Relaxed surfaces of Sc2GeO5 (Pnnm)

Miller indices refer to the conventional cell with roughly a = 8.6 Å, b = 8.7 Å, c = 6.2 Å. A slab's termination, or an adsorbate's site, needn't be the most stable one. Unless it was free, the lattice is the bulk crystal's, which may come from another functional.

A (110) slab (8 Ge, 40 O and 16 Sc atoms), relaxed in r2SCAN with the first 24 atoms held:
64
Lattice="6.2403 0 0 0 12.1211 0 0 0 28.7545" pbc="T T F"
O 0 4.716 11.719
O 1.676 2.114 11.865
O 4.564 2.114 11.865
O 3.12 11.695 12.643
Sc 0 2.962 12.68
O 0 11.77 12.706
O 3.12 9.058 13.168
O 1.444 6.517 13.51
O 4.796 6.517 13.51
Ge 0 5.913 14.322
Ge 0 0.012 14.433
O 0 1.753 14.404
O 0 4.172 14.351
Sc 3.12 7.326 14.364
Sc 3.12 10.72 14.391
O 1.444 11.529 15.244
O 4.796 11.529 15.244
O 3.12 8.988 15.587
O 0 6.276 16.049
Sc 0 2.963 16.074
O 3.12 6.351 16.111
O 1.676 3.811 16.889
O 4.564 3.811 16.889
O 0 1.209 17.036
O 1.443 0.369 7.632
O 4.797 0.369 7.632
O 0 9.983 8.237
Ge 0 11.754 8.213
Sc 3.12 1.086 8.315
O 3.12 2.84 9.359
Sc 0 9.193 9.973
O 0 11.985 10.04
O 3.12 0.235 10.099
O 0 7.173 10.64
O 1.667 9.858 10.885
O 4.573 9.858 10.885
Ge 3.12 2.872 11.075
O 3.12 7.339 11.072
Sc 1.606 12.06 11.332
Sc 4.634 12.06 11.332
Sc 1.504 6.03 11.436
Sc 4.737 6.03 11.436
Ge 3.12 9.087 11.433
O 3.12 4.656 11.452
O 3.12 1.269 17.302
Ge 3.12 8.959 17.321
Sc 1.504 12.016 17.318
Sc 4.737 12.016 17.318
Sc 1.606 5.986 17.422
Sc 4.634 5.986 17.422
Ge 3.12 3.053 17.68
O 3.12 10.707 17.683
O 1.667 8.188 17.869
O 4.573 8.188 17.869
O 0 10.873 18.114
O 3.12 5.69 18.655
O 0 6.061 18.715
Sc 0 8.853 18.781
O 3.12 3.085 19.396
Sc 3.12 4.839 20.44
Ge 0 6.292 20.542
O 0 8.062 20.518
O 1.443 5.556 21.123
O 4.797 5.556 21.123

A (101) slab (12 Ge, 60 O and 24 Sc atoms), relaxed in r2SCAN:
96
Lattice="8.6028 0 0 0 10.5761 0 0 0 29.5377" pbc="T T F"
O 7.487 4.35 7.508
O 5.417 9.638 7.508
O 7.522 1.241 7.75
O 5.382 6.529 7.75
Ge 6.496 0.027 8.436
Sc 8.409 2.872 8.446
Ge 6.408 5.315 8.436
Sc 4.495 8.16 8.446
O 5.151 4.227 9.102
O 7.753 9.515 9.102
O 1.261 4.171 9.284
Sc 3.159 4.709 9.282
O 3.04 9.459 9.284
Sc 1.142 9.997 9.282
O 1.245 1.359 9.7
O 3.056 6.647 9.7
O 5.518 0.736 9.799
O 7.386 6.024 9.799
O 7.441 3.144 10.147
O 5.464 8.432 10.147
Sc 5.533 2.662 10.43
Sc 7.371 7.95 10.43
O 3.46 3.144 10.497
O 0.841 8.432 10.497
Sc 0.004 4.594 10.901
Sc 4.297 9.882 10.901
Ge 2.167 2.087 11.008
Ge 2.134 7.375 11.008
O 3.105 0.826 11.812
O 1.196 6.114 11.812
O 1.115 3.027 12.045
O 3.187 8.315 12.045
O 5.518 2.699 12.488
O 7.387 7.987 12.488
O 7.445 4.908 12.672
O 5.46 10.196 12.672
Sc 4.308 1.182 13.565
Ge 6.483 3.715 13.551
Sc 8.596 6.471 13.565
Ge 6.421 9.003 13.551
Sc 1.189 3.063 14.083
Sc 3.112 8.351 14.083
O 7.728 2.771 14.314
O 5.176 8.059 14.314
O 3.124 2.612 14.369
O 1.178 7.9 14.369
O 1.161 4.993 14.749
O 3.14 10.281 14.749
O 5.462 4.447 14.789
O 7.442 9.735 14.789
O 0.875 1.382 15.224
O 5.479 1.54 15.169
O 3.426 6.67 15.224
O 7.425 6.828 15.169
Sc 7.414 1.089 15.454
Sc 5.491 6.377 15.454
Ge 2.12 0.437 15.987
Sc 4.294 2.97 15.972
Ge 2.182 5.725 15.987
Sc 0.007 8.258 15.972
O 3.143 4.532 16.865
O 1.158 9.821 16.865
O 3.085 1.453 17.05
O 1.216 6.741 17.05
O 7.488 1.125 17.492
O 5.416 6.413 17.492
O 5.498 3.326 17.726
O 7.406 8.614 17.726
Ge 6.436 2.065 18.53
Ge 6.469 7.353 18.53
Sc 4.306 4.846 18.636
Sc 8.598 10.134 18.636
O 5.142 1.008 19.041
O 7.762 6.296 19.041
Sc 3.07 1.49 19.107
Sc 1.232 6.778 19.107
O 1.162 1.008 19.391
O 3.139 6.296 19.391
O 3.085 3.416 19.739
O 1.217 8.704 19.739
O 7.358 2.794 19.838
O 5.546 8.082 19.838
Sc 7.461 4.732 20.255
O 5.563 5.269 20.254
Sc 5.444 10.02 20.255
O 7.341 10.558 20.254
O 0.85 5.214 20.436
O 3.452 10.502 20.436
Sc 0.193 1.28 21.092
Ge 2.107 4.125 21.102
Sc 4.108 6.568 21.092
Ge 2.195 9.413 21.102
O 1.081 2.911 21.788
O 3.221 8.199 21.788
O 3.186 5.091 22.029
O 1.115 10.379 22.029

A (120) slab (12 Ge, 60 O and 24 Sc atoms), relaxed in r2SCAN:
96
Lattice="6.2403 0 0 0 19.1221 0 0 0 26.4246" pbc="T T F"
O 0.014 8.716 7.71
O 3.194 17.12 7.719
Sc 4.402 18.661 7.894
O 3.194 13.819 7.962
O 5.965 17.805 8.067
O 3.264 3.667 8.225
O 0.043 12.425 8.253
Ge 3.211 15.545 8.446
Sc 0.038 10.444 8.776
Ge 0.027 7.492 8.924
Sc 3.161 5.376 8.965
O 1.494 6.604 9.312
O 4.8 6.602 9.337
Sc 1.61 13.199 9.291
Sc 4.738 13.195 9.319
O 1.662 15.397 9.294
O 4.74 15.392 9.329
O 4.681 1.003 9.355
O 1.366 1.454 9.364
O 1.794 11.027 9.539
O 4.549 11.026 9.595
Sc 0.106 16.609 9.614
Sc 3.065 2.388 9.77
Ge 0.006 0.893 10.259
O 0.026 8.62 10.386
Ge 3.152 10.47 10.467
O 3.031 4.297 10.627
O 3.159 13.229 10.648
O 3.138 8.733 10.721
O 0.055 13.393 10.766
O 0.122 18.331 10.754
Sc 1.552 7.577 11.443
Sc 4.72 7.576 11.433
O 0.028 16.038 11.656
O 6.196 1.682 11.843
O 3.127 2.003 11.857
O 0.015 6.47 12.104
O 3.107 11.031 12.102
O 3.137 6.426 12.169
Ge 0.013 14.389 12.202
Ge 3.101 4.648 12.323
Sc 3.123 13.036 12.607
Sc 0.017 17.749 12.77
O 4.564 4.099 13.109
Sc 1.632 1.872 13.206
Sc 4.609 1.884 13.219
O 1.668 4.109 13.168
O 1.427 8.784 13.231
O 4.804 8.79 13.21
O 1.436 14.088 13.214
O 4.813 14.094 13.193
O 1.676 18.778 13.316
O 4.572 18.769 13.257
Sc 6.224 5.128 13.654
Sc 3.117 9.842 13.818
Ge 3.139 18.23 14.102
Ge 6.227 8.488 14.222
O 3.133 11.846 14.323
O 6.225 16.408 14.321
O 3.104 16.452 14.255
O 3.114 1.753 14.568
O 0.044 2.074 14.581
O 6.212 6.84 14.768
Sc 1.52 15.302 14.991
Sc 4.689 15.3 14.982
O 6.118 4.547 15.671
O 6.186 9.485 15.658
O 3.102 14.145 15.703
O 3.081 9.649 15.777
O 3.21 18.58 15.798
Ge 3.088 12.408 15.958
O 6.214 14.258 16.039
Ge 6.234 2.863 16.165
Sc 3.176 1.367 16.655
Sc 6.134 6.269 16.811
O 1.692 11.852 16.83
O 4.447 11.851 16.886
O 4.875 2.302 17.061
O 1.56 2.752 17.07
O 1.501 7.485 17.095
O 4.578 7.48 17.131
Sc 1.502 9.683 17.106
Sc 4.63 9.678 17.133
O 1.441 16.276 17.088
O 4.746 16.274 17.113
Ge 6.213 15.386 17.501
Sc 3.079 17.502 17.46
Sc 6.203 12.434 17.649
Ge 3.03 7.333 17.978
O 2.976 0.089 18.199
O 6.197 10.453 18.171
O 0.276 5.073 18.357
Sc 1.838 4.217 18.53
O 3.046 9.059 18.462
O 3.046 5.757 18.706
O 6.226 14.162 18.715
